Relaxed structures: amorphous Si58Al33B9 oxynitride with 45% N

A learned potential made each cell by melting and quenching, and DFT then relaxed it at 0 K.

A cell of the glass, with its volume free (Al13B4N27O33Si24), relaxed in r2SCAN+rVV10:
101
Lattice="10.5416 0 0 0 10.5416 0 0 0 10.5416" pbc="T T T"
B 8.034 10.394 0.102
O 8.799 6.613 0.236
B 10.442 9.821 0.228
N 10.38 2.767 0.292
Al 3.703 0.403 0.511
Si 1.05 1.543 0.476
N 2.697 1.936 0.518
N 0.472 8.449 0.479
Al 5.79 4.783 0.577
B 3.072 5.455 0.746
O 5.55 6.686 0.674
O 2.863 6.841 0.661
N 6.863 0.418 0.786
O 5.353 2.879 0.774
N 9.216 10.176 0.811
O 8.19 4.178 1.035
Si 3.597 3.188 1.179
Si 9.856 7.293 1.248
Si 1.659 7.637 1.557
Si 9.348 3.151 1.671
N 2.629 4.581 1.745
O 0.785 0.787 1.88
N 0.569 6.46 2.036
O 5.264 8.553 2.052
O 5.354 5.003 2.304
Al 6.142 10.162 2.258
N 4.322 0.294 2.357
Al 9.716 0.46 2.445
O 8.702 1.876 2.365
Si 5.385 6.741 2.412
O 9.025 8.08 2.372
O 2.209 8.753 2.509
Al 1.082 4.855 2.747
O 10.21 3.93 2.759
O 3.963 2.86 2.891
Al 3.802 9.121 2.95
O 6.855 6.862 3.05
Al 3.918 4.728 3.518
Si 7.948 7.879 3.526
Si 3.807 1.366 3.623
N 4.055 6.683 3.571
O 7.402 9.517 3.72
O 2.011 4.315 4.19
N 9.96 10.465 4.222
N 2.235 1.396 4.312
O 4.105 9.13 4.62
O 4.967 1.18 4.805
O 8.513 7.265 4.866
Si 1.746 2.917 5.042
Si 8.443 10.333 4.979
Si 0.745 0.693 5.097
O 4.693 4.349 5.058
Si 4.065 7.565 5.07
N 7.69 1.289 5.288
N 0.216 2.318 5.507
Si 6.144 1.304 5.896
O 0.15 7.985 5.883
O 5.364 7.318 6.051
Al 9.008 2.408 6.246
N 2.725 7.542 6.207
Si 9.139 7.783 6.261
Si 4.358 3.655 6.42
N 2.704 3.236 6.499
N 8.368 9.322 6.461
Si 1.397 8.731 6.616
N 1.167 10.421 6.578
O 5.629 2.592 6.773
O 0.276 4.782 6.765
N 8.168 3.941 6.923
O 6.402 0.3 7.354
O 8.956 6.614 7.385
Si 1.488 3.938 7.529
Si 9.353 5.002 7.479
Al 4.883 8.07 7.516
O 4.117 9.695 7.459
N 9.216 1.181 7.623
O 4.929 4.452 7.833
Si 2.466 6.901 7.794
Si 8.162 10.479 7.755
Al 0.436 1.004 8.028
Al 6.781 3.675 8.101
N 2.317 5.254 8.23
N 1.407 8.125 8.244
Si 5.189 10.308 8.479
N 0.836 2.787 8.57
N 4.028 6.946 8.707
Si 3.887 5.244 8.844
O 5.704 8.805 9.063
N 9.627 4.571 9.184
O 6.978 2.413 9.3
O 7.976 9.999 9.283
B 10.427 3.373 9.517
N 4.807 0.868 9.636
O 6.904 4.993 9.607
Al 1.723 9.106 9.666
N 0.77 0.151 9.844
Si 8.443 5.114 10.253
Al 4.606 7.893 10.268
Si 6.096 1.664 10.402
N 3.987 4.697 10.422
O 3.319 9.253 10.477

A cell of the glass, with its volume free (Al14B3N27O33Si24), relaxed in r2SCAN+rVV10:
101
Lattice="10.4954 0 0 0 10.4954 0 0 0 10.4954" pbc="T T T"
Si 1.312 9.135 0.044
Si 3.574 0.279 0.106
N 0.37 0.18 0.232
Al 3.501 3.259 0.31
O 5.215 10.37 0.256
O 5.548 2.618 0.955
N 9.554 3.968 1.173
Si 0.727 4.376 1.237
O 0.643 6.004 1.417
Si 2.06 6.784 1.416
Si 5.829 7.126 1.422
O 8.629 9.952 1.485
N 1.747 8.451 1.567
N 3.167 0.248 1.727
Si 9.969 0.416 1.665
O 5.719 5.632 1.908
O 3.765 3.752 1.976
O 7.216 7.853 1.999
O 4.654 8.036 2.2
O 9.253 1.721 2.334
Al 5.613 3.91 2.296
Al 4.62 9.809 2.424
Si 7.619 9.306 2.54
Si 8.808 3.273 2.581
O 7.286 3.56 2.638
Si 2.037 9.812 2.62
O 1.282 3.872 2.724
O 2.862 6.215 2.785
O 6.265 10.119 3.039
N 0.461 10.388 2.977
Al 3.129 4.214 3.528
Al 3.539 7.503 3.873
N 3.197 9.409 3.867
O 8.37 9.558 4.057
N 5.063 3.91 4.192
N 9.331 3.627 4.303
Al 0.642 4.322 4.318
Si 10.05 10.012 4.382
O 6.909 1.72 4.634
N 10.378 5.965 4.711
O 4.271 1.313 4.76
Si 5.428 2.467 5.012
O 0.243 8.703 4.954
Al 6.814 10.395 5.005
Si 8.929 5.2 5.093
Al 5.733 5.429 5.143
N 4.734 6.974 5.127
O 9.842 0.838 5.24
N 2.224 4.025 5.158
N 7.473 5.939 5.214
O 2.288 7.046 5.239
Si 3.808 10.287 5.241
Al 8.703 2.135 5.331
Si 0.686 7.239 5.509
N 5.295 9.558 5.643
Si 5.204 8.037 6.395
Al 3.382 6.288 6.539
O 2.696 10.146 6.469
N 7.517 0.383 6.694
O 5.74 2.648 6.672
O 4.883 5.121 6.691
Si 2.106 3.645 6.816
O 8.293 2.862 6.88
Al 7.887 6.753 6.882
O 9.093 5.3 6.974
O 0.623 7.233 7.093
O 8.843 8.42 7.112
O 0.499 3.502 7.169
Si 7.093 1.897 7.388
N 3.2 2.496 7.413
N 6.336 7.405 7.428
N 3.826 7.96 7.627
Al 4.413 3.883 7.76
N 2.654 5.046 7.823
Si 8.253 9.818 7.779
Si 3.343 9.595 7.889
Si 9.975 4.394 8.042
N 4.517 0.316 8.198
B 3.606 1.578 8.43
Al 10 7.372 8.429
O 9.408 0.159 8.607
O 0.248 5.635 8.937
O 8.26 6.882 8.946
Si 6.81 7.732 9.039
N 7.082 9.449 9.016
N 6.661 1.753 9.055
Si 5.916 0.17 9.258
O 9.376 3.555 9.252
Si 1.897 5.333 9.356
O 4.922 3.928 9.452
Al 3.922 7.617 9.524
N 0.071 8.663 9.523
N 2.831 9.428 9.647
B 10.155 10.05 9.564
N 3.338 1.726 9.825
Si 6.22 3.066 10.077
N 5.625 7.38 10.219
N 2.622 6.605 10.264
B 8.793 3.899 10.448
O 7.435 4.082 10.372
N 1.81 4.037 10.463

A cell of the glass, with its volume free (Al13B4N27O33Si24), relaxed in r2SCAN+rVV10:
101
Lattice="10.5397 0 0 0 10.5397 0 0 0 10.5397" pbc="T T T"
N 4.664 3.394 0.065
O 3.063 5.693 0.111
N 8.355 8.807 0.149
Si 1.492 5.125 0.27
Si 8.015 7.094 0.372
N 2.2 0.657 0.512
O 8.985 5.873 0.763
O 8.821 0.86 0.924
Si 7.685 2.027 0.876
O 5.159 8.736 0.879
O 6.742 6.878 1.299
Si 8.963 9.869 1.336
N 0.933 6.464 1.437
O 8.477 3.277 1.528
N 1.707 3.777 1.467
O 0.016 9.53 1.521
B 5.663 7.626 1.588
Al 2.345 2.074 1.674
Si 5.043 3.199 1.711
Si 1.494 10.177 1.667
N 6.233 1.879 1.854
Si 9.947 6.094 2.022
N 2.47 8.797 2.213
Si 4.197 8.915 2.252
O 5.319 4.544 2.524
Si 1.932 7.174 2.632
O 1.315 0.922 2.762
N 3.915 2.248 2.837
N 4.88 7.467 2.763
O 8.235 9.838 2.803
O 9.195 7.221 2.875
Si 1.611 4.451 3.026
O 10.317 4.77 3.038
O 4.734 10.214 3.04
Si 5.301 1.174 3.108
Al 9.071 3.37 3.114
N 2.7 5.791 3.318
Al 4.604 5.847 3.435
Al 8.725 0.282 4.121
O 0.914 7.468 4.245
N 9.585 1.932 4.252
Al 0.867 1.569 4.365
N 1.664 3.381 4.388
N 7.906 3.91 4.432
Al 9.633 7.833 4.398
B 6.904 4.747 4.454
O 5.833 1.424 4.638
Al 3.281 2.338 4.703
N 6.06 5.756 4.728
O 3.41 7.922 5.004
O 9.781 9.518 4.965
N 2.269 0.862 5.337
Si 1.94 7.467 5.593
O 7.833 0.107 5.707
Al 8.984 3.166 5.747
Si 6.883 6.862 5.731
N 8.556 7.15 5.721
O 5.958 8.206 5.736
O 4.095 3.138 6.024
Al 1.263 4.32 6.047
Al 6.647 1.365 6.192
Si 4.409 8.286 6.222
N 2.123 5.968 6.396
O 1.555 8.834 6.446
Si 9.21 10.046 6.471
Si 2.405 10.291 6.583
O 10.2 0.716 6.741
N 10.135 4.17 6.687
N 4.052 9.793 6.917
O 7.951 2.363 6.972
B 9.127 7.446 7.054
O 1.797 2.975 7.205
O 6.612 6.234 7.305
B 3.206 5.957 7.391
Si 3.408 3.269 7.481
N 4.112 7.131 7.489
N 8.887 8.852 7.629
O 5.982 0.883 7.721
Al 0.584 1.759 7.793
O 9.871 6.619 7.772
O 5.918 3.632 8.048
O 1.849 0.412 8.074
N 3.48 4.783 8.21
Si 5.177 10.088 8.199
Si 9.995 5.011 8.254
Si 5.534 7.119 8.435
Si 6.769 4.938 8.481
N 6.185 8.725 8.53
O 3.772 2.114 8.565
Si 8.374 2.695 8.659
N 8.362 4.433 8.673
O 9.87 2.146 8.906
Si 7.876 8.63 9.016
Al 5.522 2.309 9.21
O 7.841 6.991 9.287
Al 2.956 0.731 9.457
N 0.604 4.902 9.452
N 5.625 5.815 9.515
O 4.515 0.01 9.577
N 7.254 2.088 9.784
Si 4.197 4.879 9.821

A cell of the glass, with its volume free (Al14B4N26O32Si22), relaxed in r2SCAN+rVV10:
98
Lattice="10.1922 0 0 0 10.1922 0 0 0 10.1922" pbc="T T T"
B 6.005 0.968 0.057
Si 1.131 4.227 0.14
Al 3.996 9.045 0.321
O 2.718 3.061 0.433
Si 8.642 0.538 0.627
Si 2.287 1.4 0.633
Si 4.87 5.995 0.63
O 6.562 6.09 0.62
O 9.963 7.779 0.742
N 5.52 2.086 0.829
O 9.029 2.149 0.761
O 2.611 8.057 1.007
O 3.405 0.391 1.083
Al 7.211 8.339 1.528
N 0.997 1.399 1.632
N 0.365 3.977 1.658
O 5.421 8.64 1.789
B 10.128 2.501 1.869
N 7.93 10.059 1.947
N 3.954 5.834 2.056
Si 9.945 7.765 2.344
Si 5.599 2.386 2.546
Al 2.68 7.163 2.453
O 4.124 3.035 2.792
N 0.96 6.636 2.816
N 8.309 7.476 2.806
O 0.291 9.237 2.935
Si 0.731 4.985 3.023
Si 0.669 0.612 3.122
N 9.662 1.954 3.241
O 6.568 3.477 3.209
Si 3.761 4.587 3.245
O 5.838 0.935 3.352
Al 5.06 9.311 3.417
O 2.179 4.405 3.524
O 3.358 8.463 3.486
Al 7.61 0.275 3.719
N 9.955 4.661 4.407
N 1.785 0.509 4.458
Si 7.867 7.533 4.455
N 6.661 8.866 4.549
N 4.537 5.037 4.685
Si 9.263 2.594 4.776
Al 6.312 4.389 4.764
Si 2.723 9.249 4.801
N 7.338 6.029 5.085
N 4.309 9.819 5.231
N 8.396 1.023 5.306
O 9.168 7.976 5.365
N 7.978 3.551 5.506
Si 8.671 5.133 5.547
O 1.874 8.248 5.703
N 0.529 2.682 5.806
Si 0.776 4.376 5.814
Si 1.411 1.251 5.984
Al 4.528 1.297 6.049
O 2.137 5.148 6.014
Si 5.769 9.236 6.03
Si 3.727 5.367 6.114
N 5.46 2.925 6.245
Al 7.134 2.166 6.401
Al 0.292 8.356 6.408
O 6.12 0.578 6.666
N 2.864 1.459 6.812
N 9.863 5.286 6.835
O 4.024 6.794 6.807
N 0.418 0.127 6.913
Si 8.944 0.497 6.883
B 4.673 3.284 7.397
O 4.042 4.457 7.442
N 5.764 8.46 7.489
O 8.225 9.462 7.624
O 8.435 1.88 7.704
Si 5.075 7.056 8.033
B 3.032 1.68 8.188
O 6.297 5.96 8.17
O 0.276 8.049 8.182
Si 10.161 5.287 8.516
N 4.256 2.367 8.556
Al 6.763 9.451 8.652
Al 1.037 9.794 8.666
O 2.56 8.962 8.963
O 2.026 1.226 9.134
N 0.106 3.664 9.087
O 8.785 6.155 9.136
Al 8.721 2.79 9.258
O 7.425 3.923 9.306
Si 7.24 5.503 9.399
Al 9.189 8.049 9.432
N 1.401 5.724 9.487
N 4.337 7.152 9.619
Al 2.356 7.305 9.606
O 7.332 0.889 9.723
O 5.342 10.083 9.707
O 9.738 10.054 9.761
O 7.503 8.399 9.915
Si 4.389 3.034 10.117
O 4.763 4.551 10.08

A cell of the glass, with its volume free (Al13B4N27O33Si24), relaxed in r2SCAN+rVV10:
101
Lattice="10.5845 0 0 0 10.5845 0 0 0 10.5845" pbc="T T T"
B 9.702 2.901 0.099
O 5.579 9.509 0.242
Si 1.94 2.712 0.289
N 2.65 8.871 0.289
Al 0.717 4.957 0.409
O 7.654 7.72 0.481
Si 1.234 7.907 0.519
O 5.022 6.799 0.696
N 10.495 9.028 0.707
N 8.093 10.38 0.696
N 1.594 1.14 0.929
O 4.146 0.645 0.95
Si 7.05 9.114 1.022
O 2.26 4.25 1.141
Al 6.787 6.376 1.113
Si 2.643 10.404 1.161
N 9.461 2.05 1.267
O 4.767 4.28 1.292
Al 6.513 3.829 1.354
N 6.479 2.07 1.495
O 10.052 5.391 1.513
Si 7.973 1.27 1.727
B 10.445 9.621 1.946
O 1.218 7.223 2.047
Si 0.252 1.365 2.113
Al 4.92 1.62 2.423
O 6.543 8.707 2.49
Al 3.477 4.38 2.56
Si 0.17 6.17 2.744
O 2.759 9.972 2.684
N 7.021 5.215 2.772
N 10.471 10.484 2.89
N 0.974 2.419 3.171
O 7.985 0.94 3.303
N 3.658 2.688 3.258
N 5.202 0.256 3.616
O 1.101 5.142 3.617
O 9.461 6.594 3.649
N 4.07 5.797 3.694
O 9.431 3.919 3.846
Si 8.482 5.261 3.933
Si 5.928 8.675 4.007
Si 3.699 10.161 4.006
Si 0.439 3.686 4.121
Si 5.754 5.638 4.054
Si 2.357 2.133 4.233
O 6.336 7.123 4.409
N 4.254 8.58 4.386
Al 6.747 0.772 4.487
Si 3.598 7.046 4.828
N 2.642 0.581 4.952
O 6.963 9.576 4.98
O 2.016 7.39 5.211
O 5.93 4.588 5.305
N 1.482 3.156 5.411
N 8.186 5.256 5.601
O 6.564 1.908 5.756
B 7.029 4.653 6.167
O 4.331 6.627 6.282
Si 7.599 9.33 6.517
Si 2.348 0.106 6.567
Si 1.304 7.865 6.616
O 8.848 10.325 6.57
O 7.903 7.797 6.659
Al 8.886 6.418 6.753
N 1.099 9.53 6.889
O 3.745 9.884 6.88
Si 1.204 2.859 7.078
N 0.049 6.833 7.223
Si 6.428 2.419 7.276
O 10.254 2.394 7.284
O 6.352 9.809 7.418
N 6.987 4.073 7.527
N 2.269 1.515 7.581
O 4.849 2.476 7.725
O 2.406 7.174 7.749
Al 10.083 9.96 7.723
O 1.585 4.218 7.886
Si 4.044 6.831 7.852
Si 4.883 9.64 7.994
O 7.38 1.532 8.206
Al 1.33 5.84 8.247
Al 9.037 1.987 8.462
Si 3.666 1.779 8.551
O 8.649 5.853 8.558
N 4.725 8.106 8.682
O 4.01 5.569 8.891
N 9.319 8.797 8.938
Al 9.806 7.125 9.038
N 4.491 0.319 9.147
Si 7.756 4.503 9.065
O 9.894 0.563 9.208
N 8.692 3.287 9.731
O 3.229 2.659 9.862
N 0.827 6.562 9.981
Si 9.373 9.875 10.199
N 0.467 3.301 10.335
N 6.731 4.969 10.409
Al 4.867 5.219 10.362
B 4.868 0.119 10.465
Al 4.331 8.171 10.456

A cell of the glass, with its volume free (Al14B3N27O33Si24), relaxed in r2SCAN+rVV10:
101
Lattice="10.5188 0 0 0 10.5188 0 0 0 10.5188" pbc="T T T"
O 1.855 7.415 0.202
Si 8.221 7.968 0.276
N 5.957 1.595 0.514
O 10.34 0.83 0.707
Si 7.571 2.101 0.734
Si 3.36 2.397 0.853
N 7.407 3.832 0.937
Si 3.775 5.377 1.043
O 1.753 9.849 1.146
O 7.616 6.673 1.165
Si 3.334 9.826 1.27
N 4.23 3.782 1.422
O 8.822 9.06 1.359
O 1.875 2.817 1.46
O 5.023 6.335 1.464
B 1.645 6.958 1.478
Al 8.993 4.766 1.583
Al 0.163 9.33 1.648
Al 0.315 2.051 1.833
O 2.431 5.859 1.839
N 3.753 1.007 1.872
O 8.199 1.333 1.971
Si 5.462 1.017 2.066
Al 5.937 3.797 2.132
N 0.614 7.608 2.221
Si 6.387 6.503 2.263
O 3.891 8.879 2.523
O 9.856 3.407 2.591
N 6.191 10.161 2.614
Al 8.105 10.266 2.738
O 1.241 1.169 3.137
O 5.831 2.298 3.142
O 9.264 5.897 3.057
O 9.984 10.077 3.143
O 6.403 7.755 3.24
N 6.499 5.139 3.339
Al 2.427 2.51 3.354
Si 5.279 8.973 3.411
Si 0.036 6.894 3.627
Si 0.216 0.5 4.236
O 1.269 6.044 4.214
Al 8.081 5.346 4.291
Si 10.182 3.311 4.381
N 1.298 3.438 4.417
O 8.028 10.471 4.502
O 9.806 1.736 4.715
O 3.596 2.568 4.685
Al 5.293 2.3 4.894
N 9.867 7.849 4.932
O 5.039 8.847 4.984
O 3.956 5.901 5.078
N 9.107 4.248 5.288
Al 5.636 5.389 5.253
Si 2.371 6.185 5.433
N 1.062 10.212 5.469
O 5.733 0.742 5.639
N 7.474 6.252 5.834
O 2.022 7.754 5.803
Al 8.19 8.003 5.804
Si 7.362 0.412 5.861
Al 2.31 3.392 5.905
N 5.957 3.678 5.881
Si 0.618 8.546 5.867
N 1.939 5.06 6.649
Al 5.267 9.558 6.574
Si 2.137 0.327 6.66
Si 8.65 5.103 6.723
N 7.393 9.421 6.732
O 7.703 1.726 6.805
O 3.55 10.071 6.868
N 2.267 1.972 7.052
Si 6.756 3.065 7.243
O 0.005 8.732 7.381
N 9.964 5.797 7.534
B 0.919 5.403 7.602
N 7.824 4.216 7.99
O 4.978 8.494 8.051
B 0.185 9.825 8.222
O 2.607 7.585 8.292
N 1.593 10.383 8.336
O 5.743 2.798 8.508
Al 3.216 9.149 8.516
Al 7.742 9.968 8.505
N 5.959 0.21 8.676
Si 2.056 1.629 8.712
N 9.556 10.441 8.78
N 1.173 5.542 9.027
O 0.657 2.239 9.283
Si 10.084 6.028 9.282
Si 5.247 1.547 9.418
Si 5.54 9.213 9.449
Si 2.426 6.547 9.453
Si 9.905 1.281 9.717
N 3.464 1.88 9.715
Si 8.229 3.905 9.659
N 8.491 2.204 9.827
N 7.116 8.698 9.794
O 9.508 7.447 9.903
O 3.677 5.642 9.965
N 9.421 4.879 10.318
N 4.059 9.422 10.271
